Relaxed structures: P6/mmm SrAg5(0001) on Fddd TiSi2(001)

3 cells of SrAg5(0001) on 4 of TiSi2(001), with [01-10] along [110]; the film is strained by −3.2% and −3.7% in the plane and +3.0% along its normal. The learned potential PET-MAD placed the film on the substrate, for up to three pairs of terminations. DFT then relaxed up to 6 Å on each side of the interface, with the rest of the substrate held and the rest of the film rigid, and the same atoms of each slab alone.

The interface (45 Ag, 48 Si, 9 Sr and 24 Ti atoms), relaxed in r2SCAN+rVV10:
126
Lattice="9.513 0 0 4.7149 8.2623 0 0 0 38.4" pbc="T T F"
Si 2.381 1.488 6.941
Si 7.138 1.488 6.941
Si 4.732 2.642 6.943
Si 9.489 2.642 6.943
Ti 7.11 4.13 6.919
Ti 11.866 4.13 6.919
Si 4.739 5.619 6.941
Si 9.495 5.619 6.941
Si 7.09 6.773 6.943
Si 11.846 6.773 6.943
Ti 9.467 8.261 6.919
Ti 14.224 8.261 6.919
Ti 2.377 -0.001 9.022
Ti 7.134 -0.001 9.022
Si 4.777 1.376 9.05
Si 9.534 1.376 9.05
Si 2.334 2.752 9.049
Si 7.091 2.752 9.049
Ti 4.735 4.131 9.022
Ti 9.491 4.131 9.022
Si 7.135 5.507 9.05
Si 11.891 5.507 9.05
Si 4.692 6.883 9.049
Si 9.448 6.883 9.049
Si 1.158 0.661 11.155
Si 5.915 0.661 11.155
Ti 3.556 2.065 11.157
Ti 8.313 2.065 11.157
Si 5.951 3.47 11.154
Si 10.708 3.47 11.154
Si 3.515 4.792 11.155
Si 8.272 4.792 11.155
Ti 5.913 6.197 11.157
Ti 10.67 6.197 11.157
Si 8.309 7.601 11.154
Si 13.065 7.601 11.154
Si 3.533 0.659 13.284
Si 8.29 0.66 13.276
Ti 1.183 2.067 13.266
Ti 5.93 2.067 13.267
Si 3.586 3.472 13.28
Si 8.336 3.475 13.284
Si 5.894 4.789 13.279
Si 10.649 4.793 13.279
Ti 3.54 6.197 13.261
Ti 8.295 6.196 13.27
Si 5.944 7.604 13.276
Si 10.701 7.604 13.272
Ti 0.006 0.005 15.423
Ti 4.763 0.004 15.427
Si 2.412 1.4 15.402
Si 7.166 1.413 15.379
Si 4.707 2.747 15.411
Si 9.463 2.731 15.379
Ti 2.358 4.125 15.429
Ti 7.117 4.141 15.448
Si 4.779 5.535 15.381
Si 9.525 5.52 15.405
Si 11.815 6.847 15.373
Si 7.061 6.878 15.398
Ti 2.369 0.014 17.513
Si 4.743 1.443 17.531
Si 9.433 1.449 17.526
Ti 9.476 4.097 17.525
Ti 4.727 4.187 17.524
Si 11.902 5.556 17.55
Si 4.595 6.82 17.539
Si 9.455 6.808 17.536
Ti 11.794 8.258 17.465
Si 2.363 2.728 17.604
Si 7.16 2.661 17.555
Si 7.16 5.583 17.595
Ag 6.212 1.341 19.804
Ag 1.408 1.415 19.798
Ag 3.858 2.695 19.809
Ag 8.601 5.524 19.843
Ag 6.145 6.806 19.774
Ag 10.941 6.882 19.801
Ag 13.34 8.232 19.841
Ag 6.339 4.047 19.851
Ag 11.092 4.17 19.868
Sr 8.622 2.776 22.022
Sr 3.849 5.454 22.004
Sr 8.578 8.244 21.955
Ag 2.277 2.686 22.178
Ag 5.441 2.717 22.169
Ag 7.001 5.526 22.177
Ag 10.186 5.526 22.177
Ag 5.415 8.245 22.157
Ag 11.774 8.248 22.154
Ag 1.493 1.36 24.515
Ag 6.249 1.365 24.5
Ag 3.861 2.741 24.508
Ag 6.226 4.124 24.494
Ag 10.99 4.119 24.489
Ag 8.601 5.498 24.508
Ag 6.216 6.878 24.508
Ag 10.974 6.878 24.5
Ag 13.347 8.255 24.492
Ag 2.275 2.744 26.851
Ag 5.446 2.744 26.851
Sr 8.617 2.744 26.851
Sr 3.847 5.498 26.851
Ag 7.018 5.498 26.851
Ag 10.189 5.498 26.851
Ag 5.418 8.252 26.851
Sr 8.589 8.252 26.851
Ag 11.76 8.252 26.851
Ag 1.489 1.365 29.193
Ag 6.246 1.365 29.198
Ag 3.861 2.745 29.196
Ag 6.232 4.119 29.193
Ag 10.988 4.119 29.198
Ag 8.604 5.499 29.196
Ag 6.218 6.873 29.198
Ag 10.974 6.873 29.193
Ag 13.346 8.253 29.196
Sr 8.615 2.748 31.325
Sr 3.844 5.502 31.325
Sr 8.587 8.256 31.325
Ag 2.275 2.743 31.58
Ag 5.436 2.752 31.587
Ag 7.017 5.497 31.58
Ag 10.178 5.506 31.587
Ag 5.408 8.26 31.587
Ag 11.76 8.251 31.58

The strained slab of P6/mmm SrAg5(0001) alone (45 Ag and 9 Sr atoms), relaxed in r2SCAN+rVV10:
54
Lattice="9.513 0 0 4.7149 8.2623 0 0 0 25.6" pbc="T T F"
Ag 1.491 1.368 6.939
Ag 3.864 2.744 6.939
Ag 6.234 4.122 6.94
Ag 8.607 5.498 6.939
Ag 10.977 6.876 6.939
Ag 13.349 8.252 6.94
Ag 6.25 1.368 6.954
Ag 10.992 4.122 6.954
Ag 6.222 6.876 6.953
Sr 8.593 8.253 9.05
Sr 8.621 2.745 9.053
Sr 3.851 5.499 9.051
Ag 0.696 0.01 9.26
Ag 2.291 2.725 9.26
Ag 5.439 2.764 9.26
Ag 7.033 5.479 9.26
Ag 10.181 5.519 9.26
Ag 11.775 8.233 9.26
Ag 1.495 1.367 11.583
Ag 6.251 1.367 11.568
Ag 3.866 2.744 11.583
Ag 6.237 4.121 11.583
Ag 10.993 4.121 11.568
Ag 8.608 5.499 11.582
Ag 6.223 6.875 11.568
Ag 10.98 6.875 11.583
Ag 13.351 8.253 11.583
Ag 2.282 2.744 13.922
Ag 5.453 2.744 13.922
Sr 8.624 2.744 13.922
Sr 3.854 5.498 13.922
Ag 7.025 5.498 13.922
Ag 10.196 5.498 13.922
Ag 5.425 8.252 13.922
Sr 8.596 8.252 13.922
Ag 11.767 8.252 13.922
Ag 1.496 1.364 16.265
Ag 6.252 1.364 16.27
Ag 3.868 2.744 16.268
Ag 6.239 4.118 16.265
Ag 10.995 4.118 16.27
Ag 8.611 5.499 16.268
Ag 6.225 6.872 16.27
Ag 10.981 6.872 16.265
Ag 13.353 8.253 16.268
Sr 8.621 2.747 18.397
Sr 3.851 5.501 18.397
Sr 8.594 8.255 18.397
Ag 2.282 2.742 18.652
Ag 5.443 2.751 18.659
Ag 7.024 5.497 18.652
Ag 10.185 5.505 18.659
Ag 5.415 8.26 18.659
Ag 11.767 8.251 18.652

The interface (45 Ag, 48 Si, 9 Sr and 24 Ti atoms), relaxed in r2SCAN+rVV10:
126
Lattice="9.513 0 0 4.7149 8.2623 0 0 0 38.4" pbc="T T F"
Si 2.381 1.488 6.908
Si 7.138 1.488 6.908
Si 4.732 2.642 6.91
Si 9.489 2.642 6.91
Ti 7.11 4.13 6.886
Ti 11.866 4.13 6.886
Si 4.739 5.619 6.908
Si 9.495 5.619 6.908
Si 7.09 6.773 6.91
Si 11.846 6.773 6.91
Ti 9.467 8.261 6.886
Ti 14.224 8.261 6.886
Ti 2.377 -0.001 8.989
Ti 7.134 -0.001 8.989
Si 4.777 1.376 9.016
Si 9.534 1.376 9.016
Si 2.334 2.752 9.015
Si 7.091 2.752 9.015
Ti 4.735 4.131 8.989
Ti 9.491 4.131 8.989
Si 7.135 5.507 9.016
Si 11.891 5.507 9.016
Si 4.692 6.883 9.015
Si 9.448 6.883 9.015
Si 1.158 0.661 11.121
Si 5.915 0.661 11.121
Ti 3.556 2.065 11.124
Ti 8.313 2.065 11.124
Si 5.951 3.47 11.121
Si 10.708 3.47 11.121
Si 3.515 4.792 11.121
Si 8.272 4.792 11.121
Ti 5.913 6.197 11.124
Ti 10.67 6.197 11.124
Si 8.309 7.601 11.121
Si 13.065 7.601 11.121
Si 8.316 0.65 13.243
Ti 1.189 2.071 13.237
Ti 5.936 2.063 13.222
Si 3.596 3.466 13.233
Si 8.338 3.463 13.248
Si 5.882 4.794 13.238
Si 10.641 4.8 13.243
Ti 3.537 6.197 13.223
Ti 8.284 6.193 13.238
Si 10.674 7.612 13.244
Si 3.529 0.655 13.266
Si 5.942 7.607 13.266
Si 7.162 1.364 15.306
Ti 2.358 4.093 15.348
Si 11.822 6.881 15.31
Si 2.418 1.412 15.374
Si 4.711 2.717 15.363
Si 9.464 2.724 15.371
Ti 7.115 4.173 15.365
Si 4.764 5.541 15.364
Si 9.521 5.539 15.374
Si 7.054 6.865 15.372
Ti 0.008 0.002 15.457
Ti 9.464 8.256 15.455
Si 7.108 2.639 17.304
Si 11.882 5.587 17.308
Ti 2.374 0.02 17.415
Ti 4.752 4.123 17.461
Ti 9.476 4.13 17.46
Ti 11.855 8.249 17.472
Si 2.346 2.732 17.59
Si 7.119 5.606 17.596
Si 4.853 1.456 17.657
Si 9.428 1.475 17.65
Si 4.649 6.776 17.662
Si 9.53 6.788 17.66
Ag 3.882 2.664 19.802
Ag 10.372 2.664 19.809
Ag 5.595 5.513 19.827
Ag 8.632 5.519 19.829
Ag 10.169 8.235 19.843
Ag 13.55 8.231 19.839
Sr 7.135 2.672 20.299
Sr 11.865 5.524 20.298
Sr 7.103 8.212 20.662
Ag 4.743 4.091 22.171
Ag 9.505 4.091 22.183
Ag 11.861 8.227 22.211
Ag 4.773 1.355 22.301
Ag 9.509 1.35 22.289
Ag 2.376 2.736 22.275
Ag 7.117 5.443 22.291
Ag 4.716 6.83 22.305
Ag 9.5 6.835 22.295
Ag 3.958 2.748 24.608
Ag 10.306 2.719 24.607
Ag 5.534 5.43 24.612
Ag 8.71 5.457 24.61
Ag 10.293 8.211 24.615
Ag 13.432 8.235 24.615
Sr 7.132 2.709 24.69
Sr 11.878 5.472 24.692
Sr 7.106 8.219 24.839
Ag 4.763 1.335 26.983
Ag 9.519 1.335 26.983
Ag 2.378 2.712 26.983
Ag 4.749 4.089 26.983
Ag 9.505 4.089 26.983
Ag 7.12 5.466 26.983
Ag 4.735 6.843 26.983
Ag 9.492 6.843 26.983
Ag 11.863 8.22 26.983
Ag 3.962 2.719 29.298
Ag 10.311 2.714 29.297
Ag 5.541 5.468 29.297
Ag 8.705 5.473 29.298
Ag 10.284 8.223 29.297
Ag 13.447 8.227 29.298
Sr 7.138 2.715 29.42
Sr 11.88 5.469 29.42
Sr 7.11 8.223 29.42
Ag 4.755 1.337 31.618
Ag 9.507 1.341 31.627
Ag 2.37 2.712 31.629
Ag 4.737 4.095 31.627
Ag 9.498 4.092 31.618
Ag 7.113 5.466 31.629
Ag 4.728 6.846 31.618
Ag 9.48 6.849 31.627
Ag 11.855 8.22 31.629

The strained slab of P6/mmm SrAg5(0001) alone (45 Ag and 9 Sr atoms), relaxed in r2SCAN+rVV10:
54
Lattice="9.513 0 0 4.7149 8.2623 0 0 0 25.6" pbc="T T F"
Ag 3.957 2.733 6.955
Ag 10.327 2.685 6.954
Ag 5.556 5.44 6.954
Ag 8.7 5.487 6.955
Ag 10.299 8.193 6.954
Ag 13.443 8.24 6.954
Sr 7.142 2.709 7.135
Sr 11.884 5.464 7.136
Sr 7.114 8.217 7.137
Ag 4.771 1.331 9.321
Ag 9.527 1.332 9.317
Ag 2.385 2.709 9.317
Ag 4.757 4.086 9.317
Ag 9.513 4.086 9.321
Ag 7.128 5.463 9.317
Ag 4.743 6.84 9.321
Ag 9.5 6.84 9.318
Ag 11.871 8.217 9.317
Ag 3.959 2.73 11.661
Sr 7.143 2.709 11.675
Ag 10.326 2.687 11.661
Ag 5.556 5.441 11.661
Ag 8.702 5.484 11.662
Sr 11.885 5.463 11.674
Sr 7.115 8.217 11.675
Ag 10.299 8.196 11.661
Ag 13.444 8.239 11.661
Ag 4.772 1.332 14.009
Ag 9.528 1.332 14.009
Ag 2.387 2.709 14.009
Ag 4.758 4.086 14.009
Ag 9.514 4.086 14.009
Ag 7.129 5.463 14.009
Ag 4.744 6.84 14.009
Ag 9.501 6.84 14.009
Ag 11.872 8.217 14.009
Ag 3.971 2.716 16.324
Ag 10.32 2.712 16.323
Ag 5.55 5.466 16.323
Ag 8.713 5.47 16.324
Ag 10.292 8.22 16.323
Ag 13.456 8.224 16.324
Sr 7.147 2.712 16.445
Sr 11.889 5.466 16.445
Sr 7.119 8.22 16.445
Ag 4.764 1.335 18.644
Ag 9.507 4.089 18.644
Ag 4.736 6.843 18.644
Ag 9.516 1.338 18.653
Ag 2.379 2.709 18.655
Ag 4.746 4.092 18.653
Ag 7.122 5.463 18.655
Ag 9.489 6.846 18.653
Ag 11.864 8.218 18.655
